Relaxed surfaces of HfZr2Ni2 (P4/mbm)

Miller indices refer to the conventional cell with roughly a = 7.3 Å, c = 3.3 Å. A slab's termination, or an adsorbate's site, needn't be the most stable one. Unless it was free, the lattice is the bulk crystal's, which may come from another functional.

A (201) slab (10 Hf, 20 Ni and 20 Zr atoms), relaxed in r2SCAN with the first 18 atoms held:
50
Lattice="7.293 0 0 0 9.8316 0 0 0 26.0012" pbc="T T F"
Zr 1.224 1.52 10.957
Zr 2.422 6.435 10.957
Ni 2.737 3.747 11.165
Ni 0.909 8.663 11.165
Ni 6.384 2.391 12.391
Ni 4.556 7.307 12.391
Zr 4.871 4.619 12.599
Zr 6.069 9.535 12.599
Hf 3.647 1.717 13.001
Hf 0 6.633 13.001
Zr 1.224 3.73 13.402
Zr 2.422 8.646 13.402
Ni 0.909 1.042 13.61
Ni 2.737 5.958 13.61
Ni 6.384 4.602 14.836
Ni 4.556 9.518 14.836
Zr 6.069 1.914 15.044
Zr 4.871 6.83 15.044
Zr 4.65 0.339 7.683
Zr 6.29 5.254 7.683
Ni 4.817 3.035 7.896
Ni 6.123 7.951 7.896
Hf 7.212 2.175 8.271
Hf 3.727 7.091 8.271
Zr 2.367 4.172 8.601
Zr 1.28 9.088 8.601
Ni 2.676 1.592 8.711
Ni 0.971 6.508 8.711
Ni 6.329 0.019 9.727
Ni 4.611 4.934 9.727
Zr 4.842 2.289 10.271
Zr 6.097 7.205 10.271
Hf 7.237 4.35 10.465
Hf 3.703 9.266 10.465
Hf 3.59 3.999 15.536
Hf 0.056 8.915 15.536
Zr 2.451 1.144 15.73
Zr 1.196 6.06 15.73
Ni 0.964 3.415 16.274
Ni 2.682 8.331 16.274
Ni 4.617 1.842 17.29
Ni 6.322 6.757 17.29
Zr 6.013 4.177 17.4
Zr 4.926 9.093 17.4
Hf 0.081 1.258 17.73
Hf 3.566 6.174 17.73
Ni 2.476 0.399 18.105
Ni 1.17 5.314 18.105
Zr 2.643 3.095 18.318
Zr 1.003 8.011 18.318

A (001) slab (8 Hf, 16 Ni and 16 Zr atoms), relaxed in r2SCAN with the first 20 atoms held:
40
Lattice="7.293 0 0 0 7.293 0 0 0 26.5384" pbc="T T F"
Hf 0 0 10.797
Ni 4.556 0.909 10.797
Ni 0.909 2.737 10.797
Hf 3.647 3.647 10.797
Ni 6.384 4.556 10.797
Ni 2.737 6.384 10.797
Zr 2.422 1.224 12.445
Zr 6.069 2.422 12.445
Zr 1.224 4.871 12.445
Zr 4.871 6.069 12.445
Hf 0 0 14.093
Ni 4.556 0.909 14.093
Ni 0.909 2.737 14.093
Hf 3.647 3.647 14.093
Ni 6.384 4.556 14.093
Ni 2.737 6.384 14.093
Zr 2.422 1.224 15.742
Zr 6.069 2.422 15.742
Zr 1.224 4.871 15.742
Zr 4.871 6.069 15.742
Hf 0 0 7.561
Ni 4.56 0.914 7.595
Ni 0.914 2.733 7.595
Hf 3.647 3.647 7.561
Ni 6.379 4.56 7.595
Ni 2.733 6.379 7.595
Zr 2.422 1.224 9.138
Zr 6.069 2.422 9.138
Zr 1.224 4.871 9.138
Zr 4.871 6.069 9.138
Hf 0 0 17.33
Hf 3.647 3.647 17.33
Ni 4.554 0.908 17.591
Ni 0.908 2.739 17.591
Ni 6.385 4.554 17.591
Ni 2.739 6.385 17.591
Zr 2.392 1.254 18.927
Zr 6.039 2.392 18.927
Zr 1.254 4.901 18.927
Zr 4.901 6.039 18.927

A (110) slab (6 Hf, 12 Ni and 12 Zr atoms), relaxed in r2SCAN:
30
Lattice="3.2967 0 0 0 10.3139 0 0 0 30.4708" pbc="T T F"
Hf 0 10.269 7.879
Zr 1.648 2.489 8.528
Ni 0 7.91 8.847
Zr 1.648 5.944 9.768
Ni 0 3.793 10.028
Ni 0 1.225 10.151
Zr 1.648 9.344 10.351
Ni 0 7.518 11.303
Zr 1.648 2.452 11.894
Hf 0 5.157 12.475
Hf 0 10.275 12.87
Zr 1.648 7.688 13.464
Ni 0 2.827 13.934
Zr 1.648 1.189 15.235
Zr 1.648 4.614 15.235
Ni 0 6.623 15.235
Ni 0 9.129 15.235
Ni 0 2.827 16.536
Zr 1.648 7.688 17.007
Hf 0 10.275 17.6
Hf 0 5.157 17.996
Zr 1.648 2.452 18.577
Ni 0 7.518 19.168
Zr 1.648 9.344 20.12
Ni 0 1.225 20.32
Ni 0 3.793 20.443
Zr 1.648 5.944 20.703
Ni 0 7.91 21.624
Zr 1.648 2.489 21.943
Hf 0 10.269 22.591

A (100) slab (8 Hf, 16 Ni and 16 Zr atoms), relaxed in r2SCAN:
40
Lattice="3.2967 0 0 0 14.586 0 0 0 29.586" pbc="T T F"
Hf 0 14.375 7.717
Ni 0 4.467 8.525
Ni 0 11.961 8.486
Zr 1.648 2.201 8.618
Zr 1.648 10.012 9.001
Zr 1.648 6.396 9.688
Ni 0 0.829 10.144
Zr 1.648 13.199 10.114
Ni 0 8.358 10.256
Hf 0 3.757 10.814
Hf 0 10.87 11.436
Ni 0 6.305 11.822
Zr 1.648 1.416 12.171
Ni 0 13.764 12.165
Zr 1.648 8.283 12.515
Zr 1.648 4.707 13.343
Zr 1.648 12.389 13.777
Ni 0 2.731 13.916
Ni 0 10.043 13.856
Hf 0 0.302 14.734
Hf 0 6.991 14.852
Ni 0 4.562 15.67
Ni 0 11.836 15.73
Zr 1.648 9.49 15.809
Zr 1.648 2.586 16.243
Zr 1.648 13.596 17.071
Zr 1.648 5.877 17.415
Ni 0 8.115 17.421
Ni 0 0.988 17.764
Hf 0 11.009 18.15
Hf 0 3.536 18.772
Ni 0 13.521 19.33
Ni 0 6.464 19.442
Zr 1.648 8.68 19.472
Zr 1.648 0.897 19.898
Zr 1.648 11.867 20.585
Zr 1.648 5.092 20.968
Ni 0 2.826 21.061
Ni 0 9.918 21.1
Hf 0 7.504 21.869

A (210) slab (16 Hf, 32 Ni and 32 Zr atoms), relaxed in r2SCAN with the first 30 atoms held:
80
Lattice="3.2967 0 0 0 32.6153 0 0 0 28.0699" pbc="T T F"
Ni 0 4.486 11.993
Ni 0 8.565 11.998
Ni 0 20.793 11.993
Ni 0 24.872 11.998
Hf 0 1.631 12.404
Hf 0 17.938 12.404
Ni 0 11.004 12.811
Ni 0 15.083 12.815
Ni 0 27.312 12.811
Ni 0 31.391 12.815
Zr 1.648 13.034 13.487
Zr 1.648 29.342 13.487
Zr 1.648 3.809 14.023
Hf 0 6.523 14.035
Zr 1.648 9.237 14.047
Zr 1.648 20.117 14.023
Hf 0 22.831 14.035
Zr 1.648 25.545 14.047
Zr 1.648 0.012 14.582
Zr 1.648 16.32 14.582
Ni 0 2.042 15.259
Ni 0 14.27 15.255
Ni 0 18.349 15.259
Ni 0 30.578 15.255
Hf 0 11.415 15.666
Hf 0 27.723 15.666
Ni 0 4.481 16.072
Ni 0 8.56 16.077
Ni 0 20.789 16.072
Ni 0 24.868 16.077
Hf 0 19.891 7.696
Zr 1.648 17.299 7.85
Zr 1.648 0.582 7.963
Zr 1.648 13.311 8.306
Zr 1.648 29.465 8.305
Ni 0 15.236 8.723
Ni 0 31.425 8.746
Ni 0 11.13 8.899
Ni 0 27.309 8.857
Hf 0 24.326 9.014
Hf 0 8.098 9.095
Ni 0 21.707 9.509
Ni 0 5.5 9.62
Ni 0 1.219 9.718
Ni 0 17.588 9.753
Zr 1.648 19.675 10.249
Zr 1.648 3.388 10.253
Zr 1.648 26.33 10.623
Zr 1.648 10.088 10.672
Hf 0 12.867 10.798
Zr 1.648 15.566 10.805
Hf 0 29.089 10.805
Zr 1.648 31.814 10.877
Zr 1.648 6.605 11.279
Zr 1.648 22.93 11.252
Zr 1.648 6.423 16.818
Zr 1.648 22.749 16.791
Zr 1.648 30.155 17.192
Hf 0 0.265 17.265
Zr 1.648 13.788 17.265
Hf 0 16.487 17.271
Zr 1.648 3.024 17.447
Zr 1.648 19.266 17.398
Zr 1.648 9.679 17.821
Zr 1.648 25.966 17.816
Ni 0 11.766 18.317
Ni 0 28.135 18.352
Ni 0 23.854 18.45
Ni 0 7.647 18.561
Hf 0 21.256 18.975
Hf 0 5.027 19.056
Ni 0 2.045 19.213
Ni 0 18.224 19.171
Ni 0 14.117 19.346
Ni 0 30.544 19.324
Zr 1.648 16.042 19.764
Zr 1.648 32.504 19.765
Zr 1.648 28.771 20.107
Zr 1.648 12.055 20.22
Hf 0 9.463 20.374

A (310) slab (10 Hf, 20 Ni and 20 Zr atoms), relaxed in r2SCAN with the first 16 atoms held:
50
Lattice="3.2967 0 0 0 23.0625 0 0 0 25.3813" pbc="T T F"
Zr 1.648 11.91 10.78
Zr 1.648 15.748 10.763
Ni 0 4.616 10.963
Ni 0 6.916 12.113
Zr 1.648 18.846 12.312
Zr 1.648 22.684 12.295
Hf 0 2.306 12.691
Ni 0 10.953 12.694
Hf 0 13.838 12.691
Ni 0 16.722 12.687
Zr 1.648 4.991 13.086
Zr 1.648 8.829 13.069
Ni 0 20.759 13.269
Ni 0 23.059 14.419
Zr 1.648 11.927 14.618
Zr 1.648 15.765 14.601
Zr 1.648 13.58 7.896
Hf 0 16.156 7.941
Ni 0 20.82 7.934
Hf 0 4.713 7.973
Zr 1.648 9.732 7.957
Ni 0 2 8.176
Ni 0 7.56 8.238
Ni 0 11.594 8.638
Zr 1.648 18.724 8.72
Zr 1.648 22.916 8.684
Zr 1.648 2.936 9.918
Zr 1.648 6.407 9.903
Ni 0 13.831 9.852
Ni 0 0.763 10.432
Hf 0 9.151 10.421
Ni 0 17.826 10.413
Hf 0 20.81 10.373
Ni 0 3.849 14.949
Hf 0 6.865 15.008
Ni 0 9.849 14.968
Hf 0 18.524 14.961
Zr 1.648 1.677 15.463
Ni 0 13.844 15.529
Zr 1.648 21.268 15.478
Zr 1.648 4.759 16.698
Zr 1.648 8.951 16.661
Ni 0 16.081 16.743
Ni 0 20.115 17.144
Ni 0 2.612 17.205
Ni 0 6.855 17.447
Hf 0 11.519 17.44
Zr 1.648 17.943 17.424
Hf 0 22.962 17.408
Zr 1.648 14.095 17.485

A (211) slab (10 Hf, 20 Ni and 20 Zr atoms), relaxed in r2SCAN with the first 17 atoms held:
50
Lattice="8.0035 0 0 -2.7158 9.4491 0 0 0 25.8229" pbc="T T F"
Zr 3.759 1.286 10.986
Zr 0.17 4.444 10.969
Hf 0.607 7.59 10.978
Ni 1.136 1.925 11.267
Ni 3.101 9.008 11.27
Zr 3.493 6.324 11.367
Hf 5.288 3.82 12.137
Zr 7.082 1.316 12.907
Ni 1.435 5.715 13.007
Ni 4.758 8.081 13.004
Hf 1.965 0.051 13.296
Zr 2.402 3.196 13.305
Zr -1.188 6.355 13.288
Ni 4.459 1.469 13.589
Ni -0.221 3.835 13.585
Zr 2.135 8.234 13.686
Hf 3.93 5.73 14.456
Hf 5.194 9.385 7.75
Zr -0.887 6.964 8.41
Ni -0.362 4.332 8.497
Ni 4.166 1.889 8.598
Zr 1.491 2.437 8.753
Hf 1.993 5.699 8.82
Zr 2.354 8.821 8.772
Ni 4.493 7.112 8.873
Ni -0.294 9.424 8.883
Zr 4.934 4.465 9.069
Hf 6.607 1.921 9.711
Ni 2.871 3.748 10.532
Zr -2.301 8.894 10.606
Ni 6.103 6.192 10.65
Zr 5.749 3.307 15.212
Ni 6.075 0.634 15.416
Ni 0.021 7.685 15.376
Zr 0.928 5.149 15.51
Zr 5.348 8.347 15.521
Hf 0.629 2.015 15.751
Zr 3.523 0.713 16.018
Ni 3.056 3.441 16.032
Ni -1.689 5.886 16.079
Hf 2.563 7.511 16.727
Ni 1.281 0.218 17.545
Ni 4.887 2.579 17.608
Zr 4.356 5.077 17.585
Hf -0.678 3.902 17.801
Zr -0.386 7.205 17.815
Zr 6.66 0.704 17.866
Ni 1.685 5.018 17.872
Ni 4.982 7.676 17.868
Zr 2.378 2.477 18.308

A (111) slab (16 Hf, 32 Ni and 32 Zr atoms), relaxed in r2SCAN with the first 28 atoms held:
80
Lattice="8.0035 0 0 -2.7158 15.7749 0 0 0 26.1105" pbc="T T F"
Hf 5.288 2.288 11.666
Zr 3.493 4.908 11.666
Hf 0.607 6.232 11.666
Zr 5.724 7.556 11.666
Hf 3.93 10.176 11.666
Zr 2.135 12.795 11.666
Hf -0.751 14.119 11.666
Zr 4.366 15.444 11.666
Ni 3.101 7.502 12.363
Ni 1.743 15.389 12.363
Zr 2.402 1.348 12.599
Zr 1.044 9.236 12.599
Ni -0.221 1.877 13.055
Ni 1.435 3.844 13.055
Ni -1.579 9.765 13.055
Ni 0.077 11.731 13.055
Zr 6.816 4.372 13.511
Zr 5.458 12.26 13.511
Ni 4.758 6.106 13.748
Ni 3.4 13.993 13.748
Zr 5.724 0.813 14.444
Hf 3.93 3.432 14.444
Zr 2.135 6.052 14.444
Hf -0.751 7.376 14.444
Zr 4.366 8.7 14.444
Hf 2.572 11.32 14.444
Zr 0.777 13.939 14.444
Hf -2.109 15.264 14.444
Ni 4.249 1.376 7.674
Ni -0.163 15.375 7.839
Zr 1.692 2.076 8.08
Zr 0.138 10.075 8.082
Ni -0.472 3.74 8.423
Ni -1.924 11.555 8.497
Hf 6.61 1.14 8.928
Zr 4.794 3.681 8.888
Zr 3.416 11.669 8.931
Hf 0.601 13.074 8.934
Zr -2.29 14.226 8.928
Zr -1.013 6.351 8.967
Hf 5.317 9.062 9.045
Hf 1.921 5.051 9.063
Ni 4.448 6.327 9.515
Ni 3.119 14.213 9.525
Zr 3.824 0.252 9.897
Zr 2.45 8.062 9.94
Ni 1.165 0.687 10.15
Ni -0.155 8.541 10.073
Ni 1.482 10.514 10.139
Ni 2.764 2.705 10.29
Zr 0.148 3.182 10.767
Zr -1.107 11.095 10.799
Ni 6.101 4.936 10.909
Ni 4.766 12.799 10.893
Ni 3.094 0.809 15.217
Ni 1.758 8.672 15.202
Zr 0.963 2.513 15.311
Zr -0.292 10.426 15.343
Ni 5.095 10.903 15.82
Ni 6.378 3.094 15.972
Ni 0.011 5.067 16.038
Ni -1.309 12.921 15.961
Zr 5.409 5.546 16.17
Zr 4.036 13.356 16.214
Ni 3.412 7.281 16.596
Ni 2.025 15.17 16.586
Hf 5.938 8.557 17.048
Hf 2.543 4.546 17.065
Zr 0.869 7.257 17.144
Hf 7.259 0.534 17.176
Zr 4.443 1.939 17.179
Zr 3.065 9.927 17.223
Hf 1.25 12.469 17.182
Zr -0.569 15.157 17.182
Ni 1.78 2.053 17.614
Ni 0.328 9.868 17.688
Zr -0.282 3.533 18.029
Zr -1.836 11.532 18.031
Ni 5.307 14.008 18.271
Ni 3.611 12.232 18.437
